Relaxed structures: Im-3m Na(100) on P4/mmm TiAlN2(001) [rock salt (100)]

1 cell of Na(100) on 2 of TiAlN2(001), with [010] along [110]; the film is strained by −1.2% and −1.2% in the plane and +2.1% along its normal. The learned potential PET-MAD placed the film on the substrate, for up to three pairs of terminations. DFT then relaxed up to 6 Å on each side of the interface, with the rest of the substrate held and the rest of the film rigid, and the same atoms of each slab alone.

The interface (Al6N12Na6Ti6), relaxed in r2SCAN+rVV10:
30
Lattice="2.9234 2.9234 0 -2.9234 2.9234 0 0 0 38.4" pbc="T T F"
Ti 1.457 1.46 7.412
N -0.005 2.923 7.362
N 2.918 2.923 7.362
Ti 1.457 4.384 7.412
Al 0 0 9.419
N 1.46 1.462 9.419
Al 0 2.924 9.419
N 1.46 4.385 9.419
N 0 0 11.499
Ti -1.462 1.462 11.499
Ti 1.462 1.462 11.499
N 0 2.923 11.499
Al 0 0 13.616
N -1.462 1.462 13.596
N 1.462 1.462 13.597
Al 0 2.923 13.616
N 0 0 15.712
Ti -1.462 1.462 15.714
Ti 1.462 1.462 15.711
N 0 2.923 15.712
Al 0 0 17.778
Al 0 2.924 17.778
N -1.461 1.462 17.851
N 1.461 1.462 17.913
Na -1.454 4.382 20.487
Na -1.448 1.458 22.533
Na -1.443 4.38 24.765
Na -1.44 1.457 27.044
Na -1.449 4.37 29.165
Na -1.447 1.45 31.319

The strained slab of Im-3m Na(100) alone (Na6), relaxed in r2SCAN+rVV10:
6
Lattice="2.9234 2.9234 0 -2.9234 2.9234 0 0 0 24" pbc="T T F"
Na -1.423 4.378 6.583
Na -1.426 1.456 8.736
Na -1.431 4.382 10.906
Na -1.434 1.461 13.076
Na -1.442 4.374 15.197
Na -1.441 1.453 17.35

The interface (Al6N12Na6Ti6), relaxed in r2SCAN+rVV10:
30
Lattice="2.9234 2.9234 0 -2.9234 2.9234 0 0 0 38.4" pbc="T T F"
N 1.457 1.462 7.309
N 1.457 4.386 7.309
Al 0 0.002 7.396
Al 0 2.926 7.396
Ti -1.462 1.462 9.467
Ti 1.461 1.462 9.467
N -0.001 2.923 9.474
N 2.923 2.923 9.474
Al 0 0 11.552
N -1.462 1.462 11.552
N 1.462 1.462 11.552
Al 0 2.923 11.552
N -0.001 0 13.644
N -0.001 2.924 13.641
Ti -1.462 1.462 13.658
Ti 1.461 1.462 13.658
N -1.463 1.463 15.75
N 1.461 1.462 15.75
Al -0.001 0.001 15.765
Al -0.001 2.924 15.773
N -0.001 0.001 17.782
Ti -1.463 1.463 17.818
Ti 1.46 1.463 17.818
N -0.001 2.925 17.854
Na -0.005 2.927 20.541
Na -0.006 0.005 22.515
Na -0.005 2.93 24.784
Na -0.004 0.007 27.058
Na -0.012 2.92 29.179
Na 2.913 2.923 31.332
